Relaxed structures from a DFT study of interstitial C near the interface of SiO2 on 4H-SiC(1-100)

They can include metastable forms and reference structures, such as a clean host or a free molecule. Learned potentials proposed many of the starting structures, and made any amorphous part.

A periodic cell (C161H8O138Si224, charge +2), relaxed in HSE06:
531
Lattice="12.3112 10.0772 0 -12.3112 10.0772 0 -0.1149 0.7693 25.09" pbc="T T T"
Si -4.687 5.168 0.189
Si 4.533 5.28 0.177
C -4.543 7.074 0.204
C 7.769 7.072 0.208
C -7.699 7.193 0.162
C 1.496 7.184 0.247
C 4.613 7.193 0.163
H -9.269 10.025 0.181
H 3.043 10.029 0.185
Si -4.682 15.245 0.194
Si 4.53 15.357 0.179
Si 1.483 5.295 0.316
Si 1.484 15.37 0.324
C 1.495 17.259 0.251
Si -1.565 5.145 0.35
C -1.566 7.038 0.371
Si -1.558 15.221 0.365
C -1.565 17.112 0.378
Si 3.031 2.785 1.121
C -3.159 4.541 1.135
Si -9.248 7.76 1.133
Si -6.141 7.77 1.057
Si 3.063 7.763 1.131
Si 6.171 7.772 1.057
Si -6.209 12.769 1.146
Si 6.1 12.77 1.147
Si 3.032 12.864 1.127
C -3.157 14.618 1.145
C -6.232 14.655 1.063
C 6.077 14.655 1.06
Si -0.016 2.647 1.157
Si -3.124 2.697 1.234
C -0.012 4.534 1.168
C 3.041 4.678 1.19
Si -3.093 7.758 1.203
Si -0.028 7.762 1.183
Si 9.219 7.757 1.207
C -9.262 9.629 1.206
C -0.071 9.639 1.206
C 3.049 9.63 1.209
C -6.138 9.655 1.171
C -3.113 9.654 1.192
C 6.172 9.655 1.174
C 9.196 9.652 1.195
Si -0.011 12.727 1.169
Si -3.12 12.774 1.238
C -0.006 14.612 1.188
C 3.039 14.756 1.194
Si -0.026 17.835 1.189
C -0.074 19.713 1.204
C 1.531 2.084 2.027
Si -10.81 10.268 2.04
Si -7.712 10.279 2.023
Si 1.504 10.273 2.045
Si 4.598 10.283 2.026
C -7.756 12.18 2.01
C 1.535 12.165 2.04
C 4.554 12.18 2.013
C -1.565 2.08 2.078
Si -4.64 10.266 2.094
Si -1.583 10.264 2.102
Si 7.669 10.268 2.096
Si 10.727 10.263 2.101
C -4.674 12.163 2.078
C -1.563 12.158 2.084
C 7.636 12.163 2.077
Si -6.199 5.217 2.875
Si -3.133 5.212 2.913
Si -0.039 5.202 2.929
Si 6.114 5.219 2.874
Si 3.047 5.254 2.943
C -6.158 7.116 2.858
C -0.024 7.102 2.945
C 3.058 7.139 2.925
C 6.154 7.117 2.862
Si -3.124 15.29 2.92
C 3.058 17.215 2.925
C -3.1 7.108 2.954
Si -0.023 15.277 2.953
Si 3.05 15.328 2.952
C -3.099 17.184 2.96
C -0.023 17.177 2.951
Si -1.57 2.704 3.832
Si 1.507 2.701 3.799
C -4.666 4.595 3.804
C -1.585 4.591 3.814
C 1.5 4.592 3.813
C 4.59 4.601 3.814
Si -7.702 7.749 3.781
Si -4.644 7.734 3.81
Si -1.562 7.733 3.835
Si 7.669 7.739 3.81
Si 1.513 7.753 3.815
Si 4.608 7.758 3.777
C -10.811 9.632 3.822
C -7.711 9.64 3.808
C 1.504 9.637 3.828
C 4.599 9.643 3.812
Si -7.738 12.785 3.793
Si -4.653 12.781 3.83
Si -1.563 12.781 3.839
Si 1.518 12.784 3.817
Si 4.574 12.789 3.798
Si 7.654 12.785 3.83
C -4.666 14.67 3.81
C -1.58 14.668 3.825
C 1.516 14.672 3.848
C 4.589 14.678 3.809
Si -1.558 17.809 3.839
Si 1.516 17.82 3.823
C -4.637 9.624 3.852
C -1.571 9.621 3.861
C 7.671 9.625 3.856
C 10.738 9.62 3.86
Si -0.029 0.182 4.719
C -0.028 2.081 4.709
Si -9.264 10.251 4.685
Si -6.181 10.26 4.702
Si -3.103 10.259 4.734
Si -0.028 10.264 4.722
Si 3.051 10.266 4.697
Si 6.128 10.273 4.705
Si 9.207 10.261 4.734
C -9.272 12.15 4.684
C -6.196 12.161 4.694
C -3.108 12.158 4.724
C -0.025 12.159 4.715
C 3.048 12.158 4.705
C 6.114 12.161 4.694
C 9.202 12.157 4.72
Si -4.653 5.224 5.581
Si -1.587 5.227 5.586
Si 1.462 5.232 5.556
Si 4.584 5.244 5.573
C -7.71 7.121 5.573
C -4.638 7.114 5.589
C -1.564 7.116 5.611
C 1.509 7.122 5.605
C 4.602 7.131 5.579
C 7.671 7.12 5.597
Si -4.633 15.308 5.573
Si -1.564 15.303 5.595
Si 1.51 15.3 5.615
Si 4.591 15.301 5.581
C -1.562 17.193 5.615
C 1.511 17.193 5.609
C 3.012 4.585 6.417
Si -9.294 12.76 6.436
Si -0.045 2.704 6.474
C -3.11 4.596 6.481
C -0.053 4.598 6.492
Si -6.171 7.731 6.466
Si -3.104 7.743 6.487
Si -0.036 7.748 6.498
Si 3.057 7.757 6.465
Si 6.139 7.774 6.452
C -9.273 9.615 6.469
C -6.168 9.619 6.474
C -3.095 9.633 6.506
C -0.028 9.632 6.5
C 3.048 9.633 6.484
C 6.134 9.645 6.484
C 9.215 9.634 6.508
Si -6.174 12.766 6.454
Si -3.093 12.781 6.491
Si -0.03 12.784 6.483
Si 3.045 12.784 6.471
Si 6.125 12.783 6.458
Si 9.207 12.785 6.488
C -6.197 14.669 6.493
C -3.101 14.675 6.492
C -0.038 14.673 6.502
C 3.056 14.674 6.498
C 6.121 14.67 6.466
Si -3.094 17.826 6.491
Si -0.027 17.817 6.502
Si 3.057 17.803 6.475
C -0.03 19.706 6.498
Si -7.722 10.201 7.316
C -7.73 12.101 7.267
C 4.59 12.155 7.331
C -1.562 2.089 7.396
C 1.493 2.075 7.354
Si -10.807 10.249 7.37
Si -4.635 10.256 7.368
Si -1.557 10.267 7.395
Si 1.506 10.267 7.375
Si 4.589 10.264 7.356
Si 7.678 10.273 7.371
Si 10.753 10.267 7.396
C -4.646 12.157 7.358
C -1.558 12.167 7.399
C 1.499 12.158 7.361
C 7.665 12.161 7.355
Si 2.79 5.264 8.111
C -6.164 7.12 8.242
C 6.172 7.16 8.246
Si 6.121 15.302 8.231
Si -5.932 15.413 8.161
Si -3.118 5.231 8.257
Si -0.109 5.232 8.273
C -3.1 7.125 8.266
C -0.04 7.121 8.289
C 3.056 7.1 8.267
Si -3.034 15.312 8.268
Si -0.027 15.302 8.281
Si 3.062 15.299 8.281
C -3.087 17.203 8.274
C -0.032 17.194 8.289
C 3.067 17.196 8.27
C 4.196 4.283 8.893
Si -7.76 12.469 9.035
Si 1.455 2.678 9.12
C -4.66 4.598 9.095
Si -7.684 7.726 9.141
Si -4.634 7.747 9.15
C -7.713 9.63 9.117
C -4.625 9.638 9.144
C 4.598 9.606 9.127
C 7.69 9.65 9.149
Si -4.628 12.777 9.119
Si 1.494 12.776 9.127
Si 4.595 12.787 9.08
Si 7.663 12.79 9.12
C -4.576 14.672 9.135
Si -1.57 2.713 9.182
C -1.606 4.605 9.212
C 1.428 4.579 9.155
Si 4.624 7.732 9.157
Si -1.585 7.754 9.184
Si 1.5 7.758 9.16
Si 7.712 7.781 9.17
C -10.815 9.621 9.153
C -1.549 9.641 9.175
C 1.506 9.633 9.157
C 10.76 9.641 9.178
Si -1.545 12.788 9.186
C -1.55 14.681 9.222
C 1.503 14.666 9.152
C 4.612 14.674 9.167
Si -1.565 17.831 9.19
Si 1.517 17.81 9.153
C 5.07 4.913 9.54
C -9.298 12.088 9.931
C 3.058 12.125 9.913
Si -9.27 10.18 10.025
Si -6.166 10.249 10.002
Si 3.061 10.234 10.014
Si -3.085 10.272 10.047
Si 6.135 10.276 9.996
C -6.206 12.169 9.967
C -3.109 12.157 10.02
C 6.11 12.152 9.957
C 9.195 12.164 10.023
C -0.024 2.095 10.108
Si -0.02 10.274 10.09
Si 9.226 10.286 10.053
C -0.007 12.175 10.11
Si -0.025 20.344 10.09
Si -4.66 5.238 10.841
Si 1.492 5.256 10.926
C -7.639 7.119 10.926
C -4.626 7.138 10.932
C 1.526 7.138 10.936
C 7.693 7.153 10.947
Si -4.616 15.336 10.896
Si 1.494 15.313 10.921
C 1.526 17.205 10.933
Si -1.595 5.263 11.016
C -1.597 7.155 10.989
C 4.679 7.177 10.986
Si -1.564 15.338 11.028
Si 4.655 15.299 10.978
C -1.59 17.233 10.996
Si 4.746 5.359 11.356
Si -9.258 12.778 11.622
Si 3.043 12.782 11.611
Si 6.075 12.762 11.712
C 3.043 14.669 11.741
C -3.186 4.574 11.783
C 3.067 4.603 11.754
Si 3.092 7.733 11.803
Si -6.129 7.802 11.831
Si -0.036 7.77 11.812
C -9.229 9.564 11.801
C 3.077 9.589 11.803
C -6.166 9.683 11.759
C -3.08 9.696 11.833
C 6.154 9.713 11.768
C 9.233 9.708 11.841
Si -6.235 12.763 11.75
Si -3.08 12.759 11.79
Si 9.216 12.774 11.793
C -3.152 14.64 11.807
C 6.214 14.633 11.85
Si -0.018 17.841 11.816
Si 3.118 17.766 11.777
Si -0.01 2.757 11.922
C -0.033 4.655 11.922
Si -3.135 7.821 11.874
Si 6.215 7.865 11.859
C -0.012 9.63 11.885
Si -0.003 12.834 11.927
C -0.028 14.728 11.932
Si -3.114 17.914 11.886
C -0.009 19.708 11.887
C -6.024 14.641 11.981
C 1.624 2.063 12.648
C -7.789 12.175 12.6
C -4.684 12.194 12.636
C 4.521 12.18 12.589
C 7.614 12.215 12.637
C -1.567 2.098 12.712
Si -10.735 10.226 12.697
Si 1.569 10.238 12.701
Si -7.71 10.276 12.655
Si -4.647 10.325 12.665
Si 4.599 10.3 12.659
Si 7.668 10.354 12.681
C 1.621 12.138 12.655
C -1.564 12.164 12.713
Si -1.542 10.293 12.798
Si 10.774 10.303 12.798
O -3.614 4.955 13.13
O 3.28 6.91 13.231
O -3.521 14.985 13.185
O 3.295 17.002 13.225
O -0.078 7.102 13.306
O -0.069 17.179 13.31
Si 2.997 15.415 13.449
Si 2.95 5.332 13.493
O -5.922 7.512 13.454
O 6.403 7.523 13.472
O -3.34 7.572 13.5
Si 7.157 14.537 13.518
O -3.332 17.645 13.507
Si 0.052 5.509 13.622
Si -5.041 14.487 13.613
Si 0.09 15.586 13.627
H -1.635 2.488 13.737
H -1.637 12.556 13.737
O 2.123 2.549 13.926
O 2.127 12.617 13.931
O -4.929 12.867 13.904
O 7.322 12.926 13.87
H -7.668 9.831 14.06
H 4.642 9.833 14.058
Si -8.551 12.859 14.141
Si 3.767 12.865 14.127
O 1.53 5.246 14.212
O -10.564 9.739 14.226
O -4.697 9.73 14.177
O 1.736 9.716 14.221
O 7.63 9.738 14.189
O 1.574 15.334 14.191
O 3.996 4.412 14.327
Si -4.651 8.103 14.337
O 4.011 14.486 14.316
Si 7.679 8.114 14.354
O -1.487 9.832 14.365
O 10.833 9.839 14.363
O -5.68 5.133 14.848
O -0.95 5.088 14.805
O -0.913 15.161 14.81
O -5.592 15.174 14.921
O -8.112 12.167 15.497
O 4.197 12.167 15.487
O 2.792 7.745 15.743
Si 1.763 9.007 15.675
O 2.809 17.836 15.741
Si 1.777 19.092 15.674
O -4.658 7.834 15.925
O 7.677 7.831 15.939
Si -1.126 9.418 15.9
O 0.251 18.616 15.949
Si -1.109 19.504 15.895
O 0.237 8.533 15.954
Si -0.978 4.687 16.38
O 5.069 6.413 16.425
Si -0.982 14.753 16.377
Si 6.109 15.248 16.378
Si -6.197 15.251 16.424
O -1.29 3.103 16.46
O -7.227 6.424 16.458
O -1.292 13.168 16.454
O -2.358 8.678 16.599
O -2.34 18.771 16.601
Si -8.314 7.539 16.839
Si 3.992 7.535 16.83
O -10.014 10.11 16.755
O 2.291 10.102 16.752
O -0.798 10.698 16.802
O 11.533 10.711 16.789
Si -8.11 12.921 16.937
Si 4.197 12.924 16.922
O -6.821 13.865 16.964
O 5.481 13.876 16.951
O 2.959 3.861 17.1
O 0.458 4.936 17.123
O -2.177 5.459 17.11
O -7.678 9.036 17.099
O 4.63 9.031 17.078
O 2.948 13.932 17.098
O -2.218 15.51 17.068
O -4.874 5.267 17.237
Si -3.806 8.36 17.244
O 0.436 15.004 17.151
Si 8.532 8.365 17.256
O -4.928 15.395 17.357
Si -0.609 2.044 17.477
Si -0.616 12.114 17.479
O 0.938 2.438 17.713
Si -8.711 10.153 17.732
Si 3.602 10.153 17.719
O 0.933 12.502 17.714
Si 1.534 3.937 17.84
Si 1.527 14.003 17.845
O -8.123 11.652 17.94
O 4.188 11.651 17.926
Si -3.516 5.536 18.015
O -4.53 9.646 17.965
O 7.79 9.643 17.972
Si -3.508 15.621 18.039
O 3.274 7.109 18.219
O 3.258 17.195 18.219
O -3.646 7.144 18.335
O -3.589 17.234 18.351
O -1.271 2.141 18.935
O -1.276 12.224 18.938
O -3.442 4.371 19.154
O -9.117 9.602 19.198
O 3.207 9.598 19.186
O -3.408 14.45 19.168
O 1.806 4.346 19.374
O 1.807 14.408 19.379
Si -4.298 10.212 19.505
Si 8.015 10.212 19.511
Si -8.976 8.023 19.563
Si 3.342 8.022 19.56
O -2.729 9.794 19.636
O 9.585 9.799 19.644
O -4.424 11.872 19.786
O 7.883 11.87 19.791
O -7.499 7.777 20.155
O 4.814 7.773 20.162
Si -3.754 13.331 20.326
Si 8.549 13.334 20.321
O -0.618 8.172 20.36
O -0.613 18.254 20.365
Si -1.033 2.174 20.537
O 2.081 7.627 20.459
O -5.307 9.324 20.468
O 7.006 9.32 20.472
Si -1.033 12.247 20.539
O 2.082 17.701 20.47
Si -1.643 9.384 20.754
Si -1.639 19.464 20.762
Si 1.205 4.351 20.874
Si 1.204 14.423 20.877
O 0.195 3.099 21.014
O 0.192 13.172 21.021
O -2.41 2.808 21.093
O 0.4 5.752 21.062
Si 0.615 7.358 21.07
Si -6.206 8.077 21.069
Si 6.108 8.075 21.074
O -0.782 10.73 21.053
O 11.526 10.737 21.061
O -2.41 12.872 21.106
O 0.397 15.825 21.059
Si 0.614 17.432 21.075
O -5.382 6.688 21.251
O 6.933 6.686 21.256
O -4.532 14.265 21.441
O 7.776 14.266 21.44
O 2.435 4.152 21.946
O -2.633 8.98 21.958
O 9.683 8.977 21.964
O 2.43 14.227 21.953
Si -4.52 5.654 22.166
Si -4.515 15.728 22.171
O -3.081 6.431 22.364
O -3.077 16.504 22.37
O -6.823 8.359 22.531
O 5.492 8.357 22.536
O 0.633 7.904 22.579
O 0.631 17.972 22.586
Si -2.94 7.895 23.076
O -9.374 8.978 23.137
O 2.939 8.978 23.136
Si -2.935 17.968 23.082
Si 2.746 4.511 23.491
Si 2.74 14.586 23.498
Si -7.835 8.937 23.62
Si 4.477 8.937 23.621
O -5.005 5.474 23.719
Si 1.409 8.798 23.652
O -11.547 10.3 23.702
O 0.769 10.306 23.704
O -5 15.547 23.725
Si 1.408 18.87 23.655
O 4.096 5.419 23.764
O -7.343 10.499 23.758
O 4.966 10.499 23.76
O 4.088 15.497 23.766
O 1.465 5.422 23.914
O -4.308 8.244 23.926
O 8.007 8.242 23.93
O -1.815 10.95 23.912
O 10.491 10.942 23.912
O -4.661 10.981 23.878
O 7.647 10.977 23.88
O 1.457 15.495 23.922
H -1.634 5.498 24.031
H -1.626 15.569 24.047
O -1.665 8.118 24.06
O -1.663 18.19 24.067
Si -0.331 1.033 24.574
O 2.862 3.267 24.571
Si -0.327 11.117 24.577
Si -6.135 11.197 24.566
Si 6.174 11.198 24.568
Si -3.238 11.287 24.615
Si 9.069 11.283 24.616
O 2.859 13.343 24.577
O -0.096 2.65 24.776
O -0.091 12.733 24.785
O -6.348 12.804 24.763
O 5.962 12.804 24.763
O -3.228 12.906 24.832
O 9.081 12.902 24.828
